Relaxed structures from a DFT study of N2H4 adsorbed on θ-TaN(0001), with a full layer of NH in the places of the next N

They can include metastable forms and reference structures, such as a clean host or a free molecule. Learned potentials proposed many of the starting structures, and made any amorphous part.

A slab (H16N50Ta48), relaxed in r2SCAN+rVV10 with the first 36 atoms held:
114
Lattice="10.1499 0 0 -5.0749 8.79 0 0 0 28" pbc="T T F"
Ta 0 0 5
Ta 5.075 0 5
Ta 2.537 1.465 5
Ta 7.612 1.465 5
Ta 0 2.93 5
Ta 5.075 2.93 5
Ta -2.537 4.395 5
Ta 2.537 4.395 5
Ta 0 5.86 5
Ta 5.075 5.86 5
Ta -2.537 7.325 5
Ta 2.537 7.325 5
N 3.383 0 6.44
N 8.458 0 6.44
N 0.846 1.465 6.44
N 5.921 1.465 6.44
N -1.692 2.93 6.44
N 3.383 2.93 6.44
N 0.846 4.395 6.44
N 5.921 4.395 6.44
N -1.692 5.86 6.44
N 3.383 5.86 6.44
N -4.229 7.325 6.44
N 0.846 7.325 6.44
Ta 0 0 7.88
Ta 5.075 0 7.88
Ta 2.537 1.465 7.88
Ta 7.612 1.465 7.88
Ta 0 2.93 7.88
Ta 5.075 2.93 7.88
Ta -2.537 4.395 7.88
Ta 2.537 4.395 7.88
Ta 0 5.86 7.88
Ta 5.075 5.86 7.88
Ta -2.537 7.325 7.88
Ta 2.537 7.325 7.88
N 8.457 0 9.312
N 0.845 1.465 9.312
N 5.92 1.464 9.313
N -1.693 2.931 9.313
N 3.383 2.929 9.312
N 0.846 4.395 9.312
N 5.921 4.395 9.314
N -1.692 5.859 9.314
N 3.384 5.86 9.313
N -4.229 7.324 9.313
N 0.846 7.324 9.313
N -1.693 8.789 9.313
Ta 2.537 1.463 10.769
Ta 7.61 1.465 10.769
Ta -0.002 2.93 10.769
Ta 5.075 2.928 10.77
Ta 2.538 4.394 10.77
Ta 7.611 4.394 10.775
Ta -0.001 5.858 10.77
Ta 5.076 5.858 10.772
Ta -2.539 7.322 10.772
Ta 2.537 7.324 10.769
Ta -0.002 8.787 10.77
Ta 5.074 8.789 10.767
N 8.456 0 12.172
N 0.845 1.467 12.171
N 5.918 1.461 12.173
N 3.382 2.928 12.174
N 8.457 2.93 12.177
N 0.849 4.395 12.173
N 5.921 4.393 12.181
N -1.692 5.858 12.18
N 3.386 5.86 12.176
N 0.846 7.323 12.174
N 5.918 7.327 12.176
N -1.695 8.787 12.176
Ta 10.144 0.006 13.627
Ta 2.534 1.461 13.637
Ta 7.605 1.465 13.634
Ta 0 2.935 13.632
Ta 5.074 2.923 13.632
Ta 2.544 4.394 13.638
Ta 0.002 5.855 13.632
Ta 5.08 5.86 13.644
Ta -2.544 7.319 13.644
Ta 2.539 7.323 13.637
Ta -0.006 8.781 13.638
Ta 7.611 4.393 13.659
N 3.382 0.002 14.874
N 8.46 0.004 14.867
N 0.843 1.468 14.867
N 5.918 1.46 14.868
N -1.683 2.915 14.878
N 3.384 2.929 14.869
N 0.852 4.396 14.867
N 5.908 4.388 14.879
N -1.677 5.867 14.878
N 3.384 5.863 14.874
N -4.238 7.341 14.873
N 0.847 7.325 14.869
H 3.39 0.023 15.886
H 8.464 0.002 15.879
H 0.848 1.477 15.879
H 5.921 1.458 15.88
H -1.595 2.8 15.879
H 3.379 2.937 15.881
H 5.818 4.319 15.884
H 0.851 4.399 15.879
H -1.587 5.94 15.883
H 3.385 5.869 15.886
H 0.86 7.327 15.881
H 5.834 7.467 15.873
H 6.586 5.998 16.808
H -2.375 4.247 16.855
N 7.523 4.512 17.805
N -3.326 5.775 17.771
H 6.86 3.821 18.137
H -2.667 6.481 18.08

A slab (H16N50Ta48), relaxed in rev-vdW-DF2 with the first 36 atoms held:
114
Lattice="10.1844 0 0 -5.0922 8.8199 0 0 0 28.0952" pbc="T T F"
Ta 0 0 5.017
Ta 5.092 0 5.017
Ta 2.546 1.47 5.017
Ta 7.638 1.47 5.017
Ta 0 2.94 5.017
Ta 5.092 2.94 5.017
Ta -2.546 4.41 5.017
Ta 2.546 4.41 5.017
Ta 0 5.88 5.017
Ta 5.092 5.88 5.017
Ta -2.546 7.35 5.017
Ta 2.546 7.35 5.017
N 3.394 0 6.462
N 8.487 0 6.462
N 0.849 1.47 6.462
N 5.941 1.47 6.462
N -1.698 2.94 6.462
N 3.395 2.94 6.462
N 0.849 4.41 6.462
N 5.941 4.41 6.462
N -1.698 5.88 6.462
N 3.394 5.88 6.462
N -4.243 7.35 6.462
N 0.849 7.35 6.462
Ta 0 0 7.907
Ta 5.092 0 7.907
Ta 2.546 1.47 7.907
Ta 7.638 1.47 7.907
Ta 0 2.94 7.907
Ta 5.092 2.94 7.907
Ta -2.546 4.41 7.907
Ta 2.546 4.41 7.907
Ta 0 5.88 7.907
Ta 5.092 5.88 7.907
Ta -2.546 7.35 7.907
Ta 2.546 7.35 7.907
N 3.395 0.001 9.344
N 8.487 0 9.345
N 0.848 1.471 9.345
N 5.941 1.47 9.344
N -1.697 2.94 9.345
N 3.395 2.94 9.344
N 0.848 4.409 9.345
N 5.941 4.41 9.345
N -1.698 5.879 9.345
N 3.395 5.88 9.344
N 0.848 7.349 9.345
N -4.244 7.35 9.344
Ta 10.183 0 10.806
Ta 2.545 1.47 10.806
Ta 7.638 1.469 10.806
Ta -0.001 2.94 10.809
Ta 5.093 2.939 10.806
Ta -2.546 4.409 10.808
Ta 2.546 4.409 10.805
Ta -0.001 5.878 10.807
Ta 5.092 5.879 10.806
Ta -2.547 7.349 10.804
Ta 2.545 7.348 10.806
Ta -0.001 8.819 10.806
N 3.394 0.001 12.213
N 0.848 1.472 12.218
N 5.939 1.468 12.214
N -1.698 2.94 12.219
N 3.397 2.939 12.214
N 0.85 4.41 12.217
N 5.944 4.41 12.217
N -1.699 5.881 12.216
N 3.396 5.88 12.214
N 0.847 7.347 12.216
N -4.245 7.351 12.214
N 3.394 8.818 12.214
Ta 10.181 0.002 13.683
Ta 2.546 1.472 13.683
Ta 7.636 1.465 13.675
Ta 0 2.941 13.693
Ta 5.096 2.938 13.683
Ta -2.543 4.411 13.691
Ta 2.551 4.407 13.675
Ta -0.004 5.875 13.685
Ta 5.093 5.88 13.683
Ta 2.544 7.346 13.683
Ta -2.55 7.352 13.671
Ta -0.002 8.817 13.682
N 3.394 0 14.919
N 8.485 0 14.921
N 0.851 1.469 14.928
N 5.942 1.469 14.921
N 3.399 2.942 14.921
N 8.48 2.93 14.928
N 0.864 4.415 14.924
N 5.94 4.412 14.928
N -1.7 5.894 14.918
N 3.395 5.88 14.921
N -4.242 7.353 14.919
N 0.848 7.35 14.923
H 0.867 1.463 15.949
H 5.937 1.462 15.943
H 8.412 2.843 15.943
H 3.395 2.95 15.943
H 5.926 4.421 15.949
H 0.959 4.465 15.939
H 3.392 5.883 15.943
H -1.749 6.026 15.935
H 0.838 7.34 15.945
H -4.218 7.357 15.941
H -1.698 8.801 15.94
H 3.392 8.815 15.943
H -0.827 4.386 16.788
N -0.775 4.584 17.793
N -1.733 5.622 18.064
H -0.997 3.718 18.296
H -2.67 5.248 18.255
H -1.423 6.128 18.895

A slab (H16N50Ta48), relaxed in vdW-DF2 with the first 36 atoms held:
114
Lattice="10.427 0 0 -5.2135 9.03 0 0 0 28.7644" pbc="T T F"
Ta 0 0 5.137
Ta 5.214 0 5.137
Ta 2.606 1.505 5.137
Ta 7.82 1.505 5.137
Ta 0 3.01 5.137
Ta 5.214 3.01 5.137
Ta -2.606 4.515 5.137
Ta 2.606 4.515 5.137
Ta 0 6.02 5.137
Ta 5.213 6.02 5.137
Ta -2.606 7.525 5.137
Ta 2.606 7.525 5.137
N 3.475 0 6.616
N 8.689 0 6.616
N 0.869 1.505 6.616
N 6.083 1.505 6.616
N -1.738 3.01 6.616
N 3.475 3.01 6.616
N 0.869 4.515 6.616
N 6.083 4.515 6.616
N -1.738 6.02 6.616
N 3.475 6.02 6.616
N -4.345 7.525 6.616
N 0.869 7.525 6.616
Ta 0 0 8.095
Ta 5.214 0 8.095
Ta 2.606 1.505 8.095
Ta 7.82 1.505 8.095
Ta 0 3.01 8.095
Ta 5.214 3.01 8.095
Ta -2.606 4.515 8.095
Ta 2.606 4.515 8.095
Ta 0 6.02 8.095
Ta 5.213 6.02 8.095
Ta -2.606 7.525 8.095
Ta 2.606 7.525 8.095
N 3.475 0 9.566
N 8.689 -0.001 9.566
N 0.868 1.505 9.567
N 6.082 1.504 9.566
N -1.738 3.01 9.567
N 3.476 3.009 9.566
N 0.869 4.514 9.566
N 6.082 4.514 9.566
N -1.738 6.019 9.566
N 3.475 6.019 9.566
N -4.345 7.525 9.566
N 0.868 7.524 9.566
Ta 10.426 0 11.065
Ta 2.606 1.505 11.065
Ta 7.82 1.504 11.064
Ta -0.001 3.009 11.067
Ta 5.214 3.009 11.065
Ta -2.607 4.514 11.066
Ta 2.606 4.514 11.064
Ta -0.001 6.018 11.065
Ta 5.213 6.019 11.065
Ta -2.608 7.524 11.063
Ta 2.606 7.523 11.065
Ta -0.001 9.029 11.064
N 3.475 0 12.505
N 0.868 1.506 12.509
N 6.081 1.503 12.505
N 3.477 3.009 12.505
N 8.688 3.009 12.509
N 0.87 4.514 12.508
N 6.084 4.515 12.508
N -1.739 6.021 12.506
N 3.476 6.019 12.505
N 0.867 7.522 12.507
N 6.081 7.525 12.505
N 3.475 9.028 12.505
Ta 10.424 0.001 14.012
Ta 2.606 1.506 14.011
Ta 7.819 1.5 14.005
Ta -0.001 3.011 14.02
Ta 5.216 3.008 14.011
Ta -2.604 4.516 14.016
Ta 2.61 4.511 14.004
Ta -0.004 6.015 14.012
Ta 5.214 6.019 14.011
Ta -2.61 7.526 14.002
Ta 2.604 7.522 14.011
Ta -0.001 9.027 14.01
N 3.475 -0.001 15.257
N 8.687 -0.001 15.26
N 0.871 1.504 15.266
N 6.083 1.504 15.26
N 3.479 3.011 15.259
N 8.682 3.002 15.265
N 0.881 4.519 15.263
N 6.082 4.517 15.265
N -1.741 6.032 15.254
N 3.475 6.019 15.259
N -4.344 7.527 15.258
N 0.868 7.524 15.261
H 0.884 1.496 16.283
H 6.08 1.498 16.277
H 8.629 2.942 16.278
H 3.476 3.018 16.276
H 6.073 4.525 16.282
H 0.962 4.56 16.275
H 3.472 6.021 16.276
H -1.773 6.113 16.27
H -4.322 7.527 16.275
H 0.859 7.517 16.278
H -1.738 9.012 16.274
H 3.473 9.025 16.277
H -0.783 4.385 17.361
N -0.804 4.615 18.353
N -1.832 5.652 18.51
H -2.758 5.241 18.642
H -1.063 3.764 18.855
H -1.603 6.168 19.355
